Relaxed crystal structures

AuCAs (Cmcm), relaxed in r2SCAN+rVV10:
{"group": "Cmcm", "cell": {"a": 2.616, "b": 36.257, "c": 4.156}, "sites": [["Au", "4c", 0, 0.0722, 0.25], ["Au", "4c", 0, 0.3825, 0.25], ["C", "8f", 0, 0.2501, 0.0816], ["As", "4c", 0, 0.6578, 0.25], ["As", "4c", 0, 0.9749, 0.25]]}

AuCAs (P63mc), relaxed in r2SCAN+rVV10:
{"group": "P6_3mc", "cell": {"a": 3.104, "c": 10.708}, "sites": [["C", "2b", "1/3", "2/3", 0], ["Au", "2b", "1/3", "2/3", 0.1968], ["As", "2b", "1/3", "2/3", 0.4239]]}

AuCAs (Pm), relaxed in r2SCAN+rVV10:
{"group": "Pm", "cell": {"a": 4.273, "b": 7.378, "c": 37.245, "beta": 85.57}, "sites": [["Au", "1a", 0, 0, 0], ["Au", "1b", 0, 0.5, 0], ["Au", "2c", 0.4965, 0.25, 0], ["Au", "1a", 0.4597, 0, 0.0586], ["Au", "1b", 0.4596, 0.5, 0.0586], ["Au", "2c", -0.042, 0.25, 0.0586], ["Au", "1a", -0.0803, 0, 0.1174], ["Au", "1b", -0.0803, 0.5, 0.1174], ["Au", "2c", 0.4188, 0.25, 0.1174], ["Au", "1a", 0.3793, 0, 0.1762], ["Au", "1b", 0.3793, 0.5, 0.1762], ["Au", "2c", -0.1198, 0.25, 0.1762], ["Au", "1a", -0.1607, 0, 0.235], ["Au", "1b", -0.1607, 0.5, 0.235], ["Au", "2c", 0.341, 0.25, 0.235], ["Au", "1a", 0.299, 0, 0.2937], ["Au", "1b", 0.299, 0.5, 0.2937], ["Au", "2c", -0.1978, 0.25, 0.2936], ["As", "1a", 0.1953, 0, 0.3649], ["As", "1b", 0.1953, 0.5, 0.3649], ["As", "2c", 0.81, 0.25, 0.3649], ["As", "1a", 1.2668, 0, 0.4328], ["As", "1b", 1.2669, 0.5, 0.4328], ["As", "2c", 0.6472, 0.25, 0.4328], ["As", "1a", 0.7062, 0, 0.5181], ["As", "1b", 0.7059, 0.5, 0.5181], ["As", "2c", 0.0931, 0.25, 0.5181], ["As", "1a", 0.5484, 0, 0.5833], ["As", "1b", 0.5489, 0.5, 0.5833], ["As", "2c", 1.1628, 0.2499, 0.5833], ["As", "1a", 1.0322, 0, 0.8609], ["As", "1b", 1.0326, 0.5, 0.8609], ["As", "2c", 0.6517, 0.2499, 0.8609], ["As", "1a", 0.1038, 0, 0.9286], ["As", "1b", 0.1035, 0.5, 0.9286], ["As", "2c", 0.4892, 0.25, 0.9286], ["C", "1a", -0.1206, 0, 0.6763], ["C", "1a", 0.2126, 0, 0.6763], ["C", "2c", -0.1208, 0.3334, 0.6766], ["C", "2c", 0.2124, 0.3334, 0.6767], ["C", "1b", 0.3791, 0.5, 0.6768], ["C", "1b", 0.7124, 0.5, 0.6767], ["C", "2c", 0.3794, 0.1667, 0.6764], ["C", "2c", 0.7126, 0.1667, 0.6764], ["C", "1a", 0.4862, 0, 0.7668], ["C", "1a", 0.8194, 0, 0.7667], ["C", "2c", 0.4863, 0.3334, 0.7665], ["C", "2c", 0.8196, 0.3334, 0.7664], ["C", "1b", 0.9865, 0.5, 0.7664], ["C", "1b", 0.3197, 0.5, 0.7664], ["C", "2c", 0.9863, 0.1667, 0.7666], ["C", "2c", 0.3195, 0.1667, 0.7667]]}

AuCAs (P2/m), relaxed in r2SCAN+rVV10:
{"group": "P2/m", "cell": {"a": 4.265, "b": 7.364, "c": 37.3, "beta": 92.16}, "sites": [["As", "2m", 0.0692, 0, 0.0358], ["As", "2n", 0.0692, 0.5, 0.0358], ["As", "4o", 0.4548, 0.25, 0.0358], ["Au", "2m", 0.0353, 0, 0.1047], ["Au", "2n", 0.0354, 0.5, 0.1047], ["Au", "4o", 0.5345, 0.25, 0.1047], ["Au", "2m", 0.5558, 0, 0.1637], ["Au", "2n", 0.5558, 0.5, 0.1637], ["Au", "4o", 0.0531, 0.25, 0.1637], ["Au", "2m", 0.076, 0, 0.2224], ["Au", "2n", 0.076, 0.5, 0.2224], ["Au", "4o", 0.5718, 0.25, 0.2224], ["As", "2m", 0.154, 0, 0.2937], ["As", "2n", 0.1542, 0.5, 0.2937], ["As", "4o", 0.5407, 0.25, 0.2937], ["As", "2m", 1.0608, 0, 0.3612], ["As", "2n", 1.0601, 0.5, 0.3612], ["As", "4o", 0.6789, 0.2501, 0.3612], ["C", "2m", -0.0143, 0, 0.4554], ["C", "2m", 0.3188, 0, 0.4553], ["C", "4o", -0.0144, 0.3333, 0.4551], ["C", "4o", 0.3188, 0.3333, 0.455], ["C", "2n", 0.4855, 0.5, 0.455], ["C", "2n", 0.8187, 0.5, 0.455], ["C", "4o", 0.4856, 0.1666, 0.4552], ["C", "4o", 0.8188, 0.1666, 0.4553]]}

AuCAs (P-1), relaxed in r2SCAN+rVV10:
{"group": "P-1", "cell": {"a": 4.214, "b": 3.735, "c": 74.227, "alpha": 89.58, "beta": 89.65, "gamma": 90}, "sites": [["C", "2i", 0.0823, 0.0616, 0.0077], ["C", "2i", 0.4161, 0.0616, 0.0077], ["C", "2i", 0.5803, 0.1843, 0.023], ["C", "2i", 0.9148, 0.1843, 0.023], ["C", "2i", 0.0794, 0.3062, 0.0383], ["C", "2i", 0.4125, 0.3062, 0.0383], ["C", "2i", 0.5773, 0.4263, 0.0538], ["C", "2i", 0.9112, 0.4263, 0.0538], ["C", "2i", 0.073, 0.5415, 0.0692], ["C", "2i", 0.4123, 0.5415, 0.0692], ["C", "2i", 0.5741, 0.6518, 0.085], ["C", "2i", 0.9078, 0.6518, 0.085], ["As", "2i", 0.2391, 0.7759, 0.1026], ["Au", "2i", 0.7331, 0.7949, 0.1327], ["Au", "2i", 0.2331, 0.2969, 0.1267], ["Au", "2i", 0.2306, 0.7959, 0.1588], ["Au", "2i", 0.7306, 0.2926, 0.1609], ["Au", "2i", 0.7299, 0.7886, 0.1897], ["Au", "2i", 0.2303, 0.2902, 0.1888], ["Au", "2i", 0.2302, 0.7861, 0.2185], ["Au", "2i", 0.7308, 0.2856, 0.2188], ["Au", "2i", 0.7284, 0.7827, 0.2479], ["Au", "2i", 0.2282, 0.2828, 0.2483], ["Au", "2i", 0.2216, 0.7799, 0.2779], ["Au", "2i", 0.7209, 0.2796, 0.2773], ["As", "2i", 0.3305, 0.7759, 0.3141], ["As", "2i", 0.7185, 0.2762, 0.311], ["As", "2i", 0.9019, 0.2711, 0.3512], ["As", "2i", 0.293, 0.7713, 0.3486], ["As", "2i", 0.4906, 0.766, 0.3888], ["As", "2i", 0.8824, 0.2664, 0.3852], ["As", "2i", 0.1017, 0.2607, 0.4267], ["As", "2i", 0.4934, 0.7611, 0.423], ["As", "2i", 0.7015, 0.7553, 0.4641], ["As", "2i", 0.0945, 0.2557, 0.4606], ["As", "2i", 0.6961, 0.7503, 0.4981]]}

AuCAs (P-1), relaxed in r2SCAN+rVV10:
{"group": "P-1", "cell": {"a": 4.252, "b": 7.352, "c": 38.059, "alpha": 85.83, "beta": 92, "gamma": 90}, "sites": [["Au", "2i", 0.2594, -0.011, 0.0292], ["Au", "2i", 0.2594, 0.489, 0.0292], ["Au", "2i", 0.7586, 0.239, 0.0292], ["Au", "2i", 0.7586, 0.739, 0.0292], ["As", "2i", 0.8369, 0.2136, 0.0966], ["As", "2i", 0.8368, 0.7136, 0.0966], ["As", "2i", 1.2231, 0.4636, 0.0966], ["As", "2i", 1.223, 0.9636, 0.0966], ["As", "2i", -0.1388, 0.1852, 0.172], ["As", "2i", -0.1388, 0.6852, 0.172], ["As", "2i", 0.2473, 0.4352, 0.172], ["As", "2i", 0.2473, 0.9352, 0.172], ["Au", "2i", 0.3249, -0.0904, 0.2395], ["Au", "2i", 0.3249, 0.4098, 0.2395], ["Au", "2i", 0.8251, 0.1596, 0.2395], ["Au", "2i", 0.8251, 0.6599, 0.2395], ["Au", "2i", 0.8437, -0.1124, 0.2981], ["Au", "2i", 0.8437, 0.3878, 0.2979], ["Au", "2i", 0.3453, 0.1376, 0.298], ["Au", "2i", 0.3454, 0.6378, 0.2981], ["As", "2i", 0.4243, 0.1131, 0.364], ["As", "2i", 0.4246, 0.6127, 0.3641], ["As", "2i", 0.8056, 0.3629, 0.3639], ["As", "2i", 0.8052, 0.8629, 0.3642], ["C", "2i", -0.0136, 0.0169, 0.4559], ["C", "2i", 0.3195, 0.0168, 0.4559], ["C", "2i", -0.0134, 0.3502, 0.4559], ["C", "2i", 0.3197, 0.3502, 0.4559], ["C", "2i", -0.0136, 0.6835, 0.4559], ["C", "2i", 0.3196, 0.6836, 0.4559], ["C", "2i", 0.4865, 0.5168, 0.4559], ["C", "2i", 0.8198, 0.5169, 0.4559], ["C", "2i", 0.4864, 0.1835, 0.4559], ["C", "2i", 0.8197, 0.1835, 0.4559], ["C", "2i", 0.4863, 0.8502, 0.456], ["C", "2i", 0.8195, 0.8502, 0.4559]]}

AuCAs (P-3), relaxed in r2SCAN+rVV10:
{"group": "P-3", "cell": {"a": 7.379, "c": 19.883}, "sites": [["Au", "6g", 0.4227, 0.1451, 0.0066], ["Au", "6g", 0.7635, 0.8154, 0.1191], ["Au", "6g", 0.9072, 0.5248, 0.1324], ["As", "2d", "1/3", "2/3", 0.1025], ["As", "2c", 0, 0, 0.2567], ["As", "6g", 0.5063, 0.0063, 0.2592], ["As", "2d", "1/3", "2/3", 0.3233], ["As", "6g", 0.8333, 0.6687, 0.3266], ["C", "6g", 0.1111, 0.2221, 0.4998], ["C", "6g", 0.4444, 0.2222, 0.5009], ["C", "6g", 0.1111, 0.5556, 0.4994]]}

AuAs (Imma), no spin, relaxed in r2SCAN+rVV10:
{"group": "Imma", "cell": {"a": 10.158, "b": 3.601, "c": 4.433}, "sites": [["As", "4e", 0, 0.25, 0.1857], ["Au", "4c", 0.25, 0.25, 0.25]]}

AuCAs (P-1), relaxed in r2SCAN+rVV10:
{"group": "P-1", "cell": {"a": 4.294, "b": 4.887, "c": 39.512, "alpha": 85.48, "beta": 87.49, "gamma": 88.99}, "sites": [["Au", "2i", 0.0164, 0.3673, 0.2395], ["Au", "2i", 0.1078, 0.8791, 0.824], ["Au", "2i", 0.177, 0.0858, 0.6601], ["Au", "2i", 0.2958, 0.6073, 0.3121], ["Au", "2i", 0.2979, 0.2939, 0.4973], ["Au", "2i", 0.3337, 0.5649, 0.1813], ["Au", "2i", 0.3504, 0.2288, 0.366], ["Au", "2i", 0.3643, 0.5331, 0.5601], ["C", "2i", 0.0156, 0.2774, 0.9575], ["C", "2i", 0.0157, 0.7775, 0.9574], ["C", "2i", 0.183, 0.0267, 0.9574], ["C", "2i", 0.1831, 0.5268, 0.9574], ["C", "2i", 0.317, 0.2232, 0.0426], ["C", "2i", 0.317, 0.7233, 0.0425], ["C", "2i", 0.4843, 0.4725, 0.0426], ["C", "2i", 0.4842, 0.9726, 0.0425], ["As", "2i", 0.0371, 0.4263, 0.6142], ["As", "2i", 0.0434, 0.9448, 0.5399], ["As", "2i", 0.0642, 0.4631, 0.129], ["As", "2i", 0.306, 0.8673, 0.4149], ["As", "2i", 0.3084, 0.7404, 0.7058], ["As", "2i", 0.3148, 0.234, 0.7803], ["As", "2i", 0.3497, 0.9737, 0.2644], ["As", "2i", 0.3445, 0.1838, 0.8661]]}
